Relaxed crystal structures

Bi4As2Se3 (P-3m1), relaxed in rev-vdW-DF2:
{"group": "P-3m1", "cell": {"a": 4.205, "c": 16.559}, "sites": [["Bi", "2c", 0, 0, 0.3311], ["Bi", "2d", "1/3", "2/3", 0.1166], ["As", "2d", "1/3", "2/3", 0.787], ["Se", "1a", 0, 0, 0], ["Se", "2d", "1/3", "2/3", 0.4249]]}

Sb4As2Se3 (P-3m1), relaxed in rev-vdW-DF2:
{"group": "P-3m1", "cell": {"a": 4.09, "c": 16.195}, "sites": [["Sb", "2c", 0, 0, 0.3283], ["Sb", "2d", "1/3", "2/3", 0.1164], ["As", "2d", "1/3", "2/3", 0.7872], ["Se", "1a", 0, 0, 0], ["Se", "2d", "1/3", "2/3", 0.4238]]}

Bi4Sb2Se3 (P-3m1), relaxed in rev-vdW-DF2:
{"group": "P-3m1", "cell": {"a": 4.332, "c": 16.798}, "sites": [["Bi", "2c", 0, 0, 0.3424], ["Bi", "2d", "1/3", "2/3", 0.1111], ["Sb", "2d", "1/3", "2/3", 0.7837], ["Se", "1a", 0, 0, 0], ["Se", "2d", "1/3", "2/3", 0.4304]]}

Bi4As2Te3 (P-3m1), relaxed in rev-vdW-DF2:
{"group": "P-3m1", "cell": {"a": 4.331, "c": 17.325}, "sites": [["Bi", "2c", 0, 0, 0.3185], ["Bi", "2d", "1/3", "2/3", 0.1211], ["As", "2d", "1/3", "2/3", 0.7899], ["Te", "1a", 0, 0, 0], ["Te", "2d", "1/3", "2/3", 0.4214]]}

Bi4As2S3 (P-3m1), relaxed in rev-vdW-DF2:
{"group": "P-3m1", "cell": {"a": 4.134, "c": 16.161}, "sites": [["Bi", "2c", 0, 0, 0.3371], ["Bi", "2d", "1/3", "2/3", 0.1132], ["As", "2d", "1/3", "2/3", 0.7866], ["S", "1a", 0, 0, 0], ["S", "2d", "1/3", "2/3", 0.4226]]}

Bi4Sb2Te3 (P-3m1), relaxed in rev-vdW-DF2:
{"group": "P-3m1", "cell": {"a": 4.464, "c": 17.516}, "sites": [["Bi", "2c", 0, 0, 0.3297], ["Bi", "2d", "1/3", "2/3", 0.116], ["Sb", "2d", "1/3", "2/3", 0.7864], ["Te", "1a", 0, 0, 0], ["Te", "2d", "1/3", "2/3", 0.4277]]}

Bi4P2Te3 (P-3m1), relaxed in rev-vdW-DF2:
{"group": "P-3m1", "cell": {"a": 4.265, "c": 17.257}, "sites": [["Bi", "2c", 0, 0, 0.3129], ["Bi", "2d", "1/3", "2/3", 0.1233], ["P", "2d", "1/3", "2/3", 0.7919], ["Te", "1a", 0, 0, 0], ["Te", "2d", "1/3", "2/3", 0.4179]]}
